Relaxed structures from a DFT study of an N vacancy near the interface of SiO2 on the polar faces of GaN

They can include metastable forms and reference structures, such as a clean host or a free molecule. Learned potentials proposed many of the starting structures, and made any amorphous part.

A periodic cell (Ga158H12N149O146Si66, charge -3), relaxed in HSE06:
531
Lattice="11.0371 11.4701 0 -11.9201 11.4701 0 0.483 -0.349 25.1699" pbc="T T T"
N -9.17 8.87 0.44
N 2.303 8.87 0.442
N -3.014 7.23 0.515
N -3.458 18.698 0.495
N -6.876 11.137 0.615
N 4.596 11.135 0.604
N -2.094 4.207 0.697
N 3.228 5.755 0.718
N 0.121 6.503 0.726
N -6.061 8.034 0.7
N 5.413 8.034 0.684
N -2.536 15.674 0.696
N -5.667 16.371 0.739
N 5.81 16.373 0.745
N 2.787 17.22 0.718
N -0.318 17.966 0.72
N 1.017 3.496 0.848
N -0.766 9.589 0.837
N 7.722 10.375 0.829
N -10.02 11.958 0.847
N -1.203 21.06 0.814
N -1.161 1.214 0.896
N -3.752 10.373 0.852
N 1.448 11.95 0.86
N -1.604 12.682 0.915
N -4.717 13.417 0.904
N 6.758 13.418 0.89
N 0.573 14.957 0.856
N -7.801 14.215 0.963
N 3.671 14.213 0.971
Ga -7.399 9.372 1.233
Ga 4.078 9.369 1.228
Ga -3.462 5.456 1.273
Ga 1.885 7.082 1.277
Ga -1.218 7.761 1.271
Ga -4.274 8.57 1.343
Ga 7.203 8.569 1.322
Ga -10.444 10.115 1.321
Ga 1.032 10.109 1.337
Ga -3.902 16.927 1.268
Ga 1.444 18.551 1.269
Ga -1.66 19.231 1.251
Ga -2.5 2.455 1.435
Ga 2.772 4.017 1.444
Ga -0.352 4.761 1.372
Ga 5.005 6.223 1.376
Ga -5.154 11.608 1.406
Ga 6.321 11.605 1.386
Ga -8.191 12.38 1.365
Ga 3.281 12.374 1.364
Ga -0.796 16.227 1.371
Ga 4.559 17.693 1.381
Ga 0.568 1.73 1.495
Ga -2.02 10.914 1.51
Ga 9.456 10.913 1.481
Ga 0.124 13.196 1.518
Ga -2.94 13.928 1.453
Ga -6.033 14.68 1.534
Ga 5.442 14.677 1.529
Ga 2.324 15.486 1.451
N 1.904 7.069 3.247
N -7.378 9.343 3.221
N 4.096 9.338 3.213
N -3.854 16.989 3.243
N 1.466 18.542 3.234
N -1.662 19.272 3.222
N -0.328 4.749 3.319
N -3.417 5.522 3.253
N -6.488 6.28 3.314
N 4.995 6.278 3.306
N -1.223 7.801 3.251
N -4.282 8.563 3.287
N 7.194 8.558 3.258
N -10.442 10.098 3.267
N 1.025 10.093 3.288
N 6.313 11.615 3.33
N -8.227 12.389 3.33
N 3.24 12.382 3.331
N -0.772 16.213 3.315
N 0.59 1.707 3.404
N -2.525 2.466 3.375
N 2.776 4.002 3.367
N -2.057 10.872 3.426
N 9.419 10.876 3.391
N -5.158 11.617 3.356
N 0.144 13.172 3.429
N -2.962 13.934 3.394
N -6.04 14.686 3.438
N 5.432 14.686 3.433
N 2.326 15.474 3.377
Ga 0.128 6.547 3.915
Ga -2.967 7.284 3.949
Ga -6.059 8.073 3.935
Ga 5.426 8.07 3.933
Ga -9.123 8.836 3.932
Ga 2.358 8.837 3.939
Ga -0.315 18.017 3.893
Ga -3.407 18.757 3.935
Ga -1.172 21.042 3.927
Ga -1.185 1.197 4.014
Ga 1.008 3.5 4
Ga -2.1 4.264 3.967
Ga -5.16 5.02 3.988
Ga 3.228 5.795 3.958
Ga -0.733 9.567 3.965
Ga -3.836 10.341 3.994
Ga 7.639 10.334 3.965
Ga -6.926 11.105 3.974
Ga 4.551 11.099 3.963
Ga -9.998 11.879 3.958
Ga 1.474 11.872 3.98
Ga -1.63 12.668 4.047
Ga -4.719 13.4 4.032
Ga 6.754 13.39 4.01
Ga -7.822 14.179 4.016
Ga 3.648 14.172 4.006
Ga 0.556 14.972 4.017
Ga -2.542 15.739 3.982
Ga -5.592 16.494 3.993
Ga 2.775 17.271 3.958
N -0.296 18.012 5.836
N -1.182 1.202 5.941
N 1.009 3.492 5.92
N -2.103 4.272 5.907
N -5.17 5.024 5.926
N 3.241 5.787 5.889
N 0.135 6.547 5.875
N -2.968 7.3 5.902
N -6.042 8.072 5.897
N 5.442 8.067 5.883
N -9.112 8.84 5.879
N 2.36 8.847 5.884
N -0.729 9.583 5.909
N -3.832 10.347 5.94
N 7.641 10.341 5.895
N -6.918 11.112 5.927
N 4.555 11.108 5.907
N -10.004 11.891 5.892
N 1.459 11.876 5.923
N 6.739 13.404 5.932
N 3.647 14.183 5.942
N 0.555 14.959 5.941
N -2.542 15.741 5.918
N -5.597 16.496 5.922
N 2.791 17.267 5.893
N -3.397 18.773 5.869
N -1.154 21.072 5.852
N -1.63 12.659 5.982
N -4.728 13.411 5.958
N -7.82 14.193 5.954
Ga -2.535 2.473 6.535
Ga -0.323 4.753 6.535
Ga 1.922 7.059 6.514
Ga -1.201 7.812 6.546
Ga -10.442 10.114 6.539
Ga 9.415 10.85 6.516
Ga 2.323 15.492 6.544
Ga -0.776 16.253 6.549
Ga 1.449 18.53 6.53
Ga -1.626 19.294 6.506
Ga 0.605 1.697 6.559
Ga 2.765 4.02 6.564
Ga -3.421 5.53 6.599
Ga -6.492 6.294 6.581
Ga 5.006 6.292 6.59
Ga -4.283 8.57 6.585
Ga 7.214 8.563 6.601
Ga -7.36 9.332 6.581
Ga 4.133 9.324 6.58
Ga 1.029 10.097 6.577
Ga -2.056 10.851 6.578
Ga -5.152 11.629 6.591
Ga 6.329 11.607 6.574
Ga -8.254 12.394 6.561
Ga 3.227 12.378 6.555
Ga 0.154 13.165 6.586
Ga -2.967 13.959 6.581
Ga -6.037 14.722 6.587
Ga 5.429 14.702 6.561
Ga -3.852 17.027 6.627
N 1.936 7.061 8.431
N 9.436 10.866 8.428
N 8.476 13.953 8.45
N -1.579 19.338 8.392
N 0.624 1.696 8.501
N 2.731 4.027 8.491
N -0.334 4.735 8.469
N -6.486 6.293 8.536
N 5.005 6.269 8.525
N -1.213 7.816 8.488
N -4.274 8.575 8.543
N 7.221 8.572 8.522
N -7.335 9.332 8.546
N 4.136 9.33 8.522
N -10.396 10.145 8.478
N 1.024 10.105 8.536
N -2.037 10.843 8.524
N -5.138 11.631 8.537
N 6.33 11.622 8.505
N -8.252 12.402 8.498
N 3.219 12.388 8.494
N 0.168 13.162 8.541
N -2.977 13.948 8.504
N -6.046 14.716 8.524
N 5.414 14.716 8.498
N 2.305 15.512 8.464
N -0.788 16.25 8.478
N 1.469 18.532 8.459
N -3.447 5.531 8.553
N -3.874 17.025 8.553
Ga -1.205 1.2 8.997
Ga 0.17 6.539 9.002
Ga -2.105 4.236 9.129
Ga 2.361 8.813 9.146
Ga 4.571 11.13 9.124
Ga -6.92 11.156 9.127
Ga -1.653 12.672 9.087
Ga 6.728 13.411 9.141
Ga -7.846 14.227 9.069
Ga 3.617 14.217 9.051
Ga 0.545 15.007 9.116
Ga -0.331 18.06 9.092
Ga 1.891 20.293 9.133
Ga -1.138 21.092 9.09
Ga 0.989 3.48 9.187
Ga 3.242 5.791 9.187
Ga -2.961 7.3 9.205
Ga -6.013 8.041 9.217
Ga -0.719 9.562 9.216
Ga 7.699 10.33 9.216
Ga -3.8 10.359 9.193
Ga -9.993 11.896 9.216
Ga 1.492 11.87 9.197
Ga -4.731 13.441 9.181
Ga -2.567 15.755 9.184
Ga 5.821 16.469 9.244
Ga 2.765 17.275 9.18
Ga 5.508 8.027 9.251
Ga -5.608 16.493 9.284
Ga -3.324 18.829 9.397
N -1.215 1.293 10.86
N 0.212 6.536 10.864
N -7.936 14.226 10.945
N 3.546 14.249 10.929
N -1.642 12.678 10.997
N -0.364 18.095 10.995
N -1.031 21.197 11.021
N -2.135 4.239 11.06
N 3.197 5.753 11.099
N -9.104 8.82 11.077
N 2.352 8.839 11.081
N -3.738 10.371 11.13
N 7.806 10.486 11.088
N 4.545 11.148 11.095
N -6.932 11.16 11.095
N -4.769 13.415 11.132
N 6.669 13.439 11.082
N 0.489 15.001 11.071
N -2.612 15.722 11.095
N 2.744 17.283 11.096
N 0.903 3.46 11.197
N -2.973 7.286 11.18
N 5.374 7.981 11.154
N -6.001 8.058 11.239
N -0.686 9.494 11.213
N -9.961 11.923 11.273
N 1.504 11.901 11.271
N -5.748 16.373 11.283
N 5.755 16.453 11.256
Ga 4.164 9.312 11.449
Ga 0.103 13.19 11.446
Ga -7.355 9.357 11.459
Ga -1.794 19.417 11.498
Ga -0.378 4.858 11.591
Ga -1.128 7.62 11.649
Ga 9.543 10.974 11.573
Ga 8.469 13.9 11.639
Ga -0.862 16.341 11.648
Ga 0.448 1.603 11.687
Ga -1.945 10.895 11.74
Ga -5.113 11.627 11.739
Ga 6.402 11.566 11.695
Ga -8.165 12.524 11.73
Ga 3.342 12.521 11.71
Ga -6.209 14.573 11.717
Ga 5.278 14.597 11.7
Ga 2.719 4.01 11.783
Ga -3.471 5.465 11.767
Ga 1.905 7.026 11.76
Ga -2.99 13.953 11.798
Ga 2.264 15.507 11.752
Ga 1.361 18.509 11.806
Ga 4.924 6.301 11.926
Ga -4.215 8.628 11.895
Ga 1.083 10.048 11.913
Ga -10.386 10.081 11.859
Ga -4.018 16.952 12.024
Ga 4.426 17.75 11.964
Ga -3.815 19.298 12.762
O -0.855 6.044 13.061
O 10.53 11.85 13.142
O -7.065 13.454 13.207
O 4.403 13.522 13.191
H 2.711 3.886 13.311
H 1.669 6.955 13.274
H 2.252 15.382 13.276
H 1.267 18.411 13.325
O -5.367 11.181 13.449
O -1.21 11.344 13.373
O 8.513 13.509 13.413
O -0.856 16.535 13.443
O 6.176 11.336 13.457
O -2.992 13.271 13.486
O -3.299 5.294 13.56
O -3.513 16.11 13.61
O 0.963 21.167 13.615
O -4.093 8.891 13.703
O 1.48 9.735 13.655
O 4.758 6.327 13.782
O 4.251 17.778 13.802
O 7.262 8.91 13.92
Si -1.879 5.572 14.237
Si 9.382 12.413 14.2
Si 7.037 10.405 14.43
Si -2.194 12.181 14.358
Si -2.165 16.555 14.353
Si -4.519 10.264 14.458
O 8.491 11.149 14.706
Si -6.989 13.794 14.811
Si 4.444 13.89 14.786
Si -9.187 9.419 14.906
Si 2.365 9.448 14.947
O -8.052 10.586 14.947
O -5.839 14.941 14.932
O 5.548 15.097 14.885
O -1.334 4.261 14.986
O 3.136 8.028 14.979
O 3.524 10.594 14.982
O -3.217 11.085 15.006
O 2.652 19.487 14.961
Si 3.923 6.621 15.116
O -2.34 18.039 15.096
Si 3.381 18.056 15.132
O 2.802 5.439 15.335
O -1.9 6.808 15.287
O -8.427 14.325 15.324
O 2.982 14.361 15.279
O 2.239 16.891 15.349
O -0.909 1.669 15.445
O -1.34 12.932 15.526
O -1.947 15.556 15.589
O 0.969 3.468 15.701
O -5.548 10.069 15.714
O -6.571 12.551 15.746
O 6.097 10.349 15.776
O 4.879 12.688 15.758
Si -0.6 3.181 15.925
Si 2.488 3.972 15.919
O 0.481 14.779 15.898
O -4.163 5.805 16.04
Si -6.863 10.974 15.973
Si 4.686 11.094 15.99
Si 1.966 15.414 15.96
O -4.543 17.126 16.029
Si -1.062 14.381 16.191
Si -5.125 15.607 16.221
Si 6.299 15.741 16.163
O 1.478 9.534 16.292
Si -3.341 18.202 16.347
O 1.009 20.97 16.271
Si -3.005 6.894 16.445
O 4.794 6.694 16.534
O -6.784 6.658 16.554
O 8.264 8.319 16.609
O -3.348 8.463 16.703
O 7.445 14.727 16.669
O -1.034 9.816 16.876
O -4.077 14.57 16.88
O -1.458 21.278 16.878
O -6.312 15.803 17.318
O 5.186 15.834 17.343
O -1.153 3.296 17.467
O 2.641 4.038 17.507
Si 8.986 9.496 17.462
Si -2.509 9.598 17.513
Si 0.45 9.552 17.501
O -7.367 10.721 17.49
O 4.152 10.801 17.494
O 2.256 15.514 17.528
Si 0.018 21.01 17.503
O 8.053 10.807 17.66
O -1.59 14.341 17.75
Si 5.288 5.837 17.834
O -3.415 10.912 17.778
O -2.762 17.753 17.801
O -2.401 6.387 17.86
Si 4.796 17.321 17.872
Si -2.687 3.126 18.012
Si -3.154 14.472 18.214
O 0.51 8.137 18.318
O 0.072 19.602 18.326
O -10.577 10.751 18.508
O 0.854 10.764 18.52
O 6.634 6.32 18.654
O -4.903 6.356 18.702
O 8.099 13.18 18.735
Si 2.756 4.801 18.9
O 4.087 5.731 18.917
Si 7.529 11.681 18.932
Si 2.292 16.271 18.927
O -2.13 9.117 19.022
O 9.325 9.072 18.997
Si -7.142 11.194 19.014
Si 4.389 11.26 19.019
O 3.618 17.208 18.972
Si -3.751 17.334 19.021
O -3.152 4.268 19.081
Si -3.368 5.881 19.056
Si -4.009 11.644 19.108
O 5.943 11.675 19.121
O -3.547 13.177 19.081
O 0.989 17.206 19.149
O 1.473 5.755 19.158
O -5.592 11.538 19.199
O -3.527 15.735 19.173
O -7.968 12.568 19.269
O 3.531 12.607 19.308
Si 0.99 7.237 19.579
Si 0.527 18.691 19.584
O 2.846 3.588 19.948
O -7.57 9.976 20.01
O 3.968 10.025 20.01
Si -10.77 11.253 20.041
O 2.378 15.073 19.986
Si 0.694 11.272 20.054
O 2.265 7.97 20.247
O 1.638 1.302 20.321
Si 9.392 10.028 20.309
O 8.104 10.992 20.291
O 1.18 12.793 20.316
Si -8.82 13.508 20.282
Si 2.643 13.523 20.311
O 1.809 19.386 20.274
O -2.874 6.526 20.45
Si -2.075 10.014 20.372
O -3.413 10.904 20.428
O 10.631 11.058 20.396
O -3.311 18.047 20.398
O -0.852 11.067 20.461
O -0.242 7.026 20.637
O -0.7 18.523 20.645
Si 2.825 9.322 20.934
Si -8.689 9.279 20.95
O -9.926 10.314 21.042
O 1.591 10.359 21.032
Si -1.701 7.273 21.284
Si -2.167 18.782 21.266
O -2.434 20.372 21.448
O -1.949 8.86 21.474
O -7.958 13.63 21.641
O 3.486 13.645 21.682
O 4.903 11.516 22.349
O -6.567 11.504 22.356
O -8.259 8.892 22.47
O 3.223 8.915 22.46
O -1.834 6.717 22.825
Si -7.084 12.948 22.796
Si 4.381 12.95 22.813
O -2.296 18.203 22.796
O -5.744 8.97 23.424
O 5.725 8.969 23.408
O 4.928 4.496 23.503
O -0.41 4.606 23.545
O 1.119 7.66 23.53
O -5.877 13.728 23.547
O 4.492 15.97 23.496
O -0.858 16.084 23.541
O 0.667 19.136 23.543
O -1.674 2.248 23.607
O -3.114 4.404 23.633
O 2.338 5.061 23.565
O -2.114 13.718 23.611
O 5.59 13.727 23.565
O -3.554 15.88 23.632
O 1.902 16.54 23.558
O 1.131 1.19 23.733
O -4.494 6.583 23.668
O 6.972 6.579 23.654
O 0.688 12.662 23.746
O 4.277 6.927 23.807
O -3.137 8.652 23.825
Si 2.291 8.707 23.793
O 8.328 8.65 23.81
Ga -5.866 10.71 23.801
O -1.563 10.669 23.837
Ga 5.604 10.707 23.789
O 9.91 10.669 23.817
O -4.123 11.231 23.82
O 7.348 11.229 23.794
O 3.85 18.395 23.819
Si 1.848 20.175 23.803
Ga 0.772 5.907 23.943
Si -2.942 7.068 23.949
O -9.8 10.219 23.873
O 1.665 10.214 23.877
O -8.217 12.533 23.945
Ga 0.332 17.377 23.939
Si -3.395 18.535 23.932
Si -1.68 3.782 24.048
O 3.261 12.514 23.966
Si -2.122 15.253 24.048
Ga -5.314 15.485 23.966
Ga 6.164 15.484 23.971
Ga -0.614 0.905 24.101
Si 3.785 5.399 24.097
Si -5.731 7.573 24.105
Si 5.737 7.572 24.092
Ga -1.057 12.378 24.117
Si 3.349 16.869 24.097
Si 8.448 10.18 24.236
Si -3.023 10.181 24.259
Si -9.593 11.766 24.265
Si 1.877 11.758 24.278
H 1.511 3.098 24.997
H -0.338 9.361 24.993
H 7.21 13.035 25.036
H 1.068 14.546 25.006
H -0.771 20.829 24.969
H -4.258 13.03 25.051
H -7.242 13.882 25.119
H 4.229 13.882 25.127
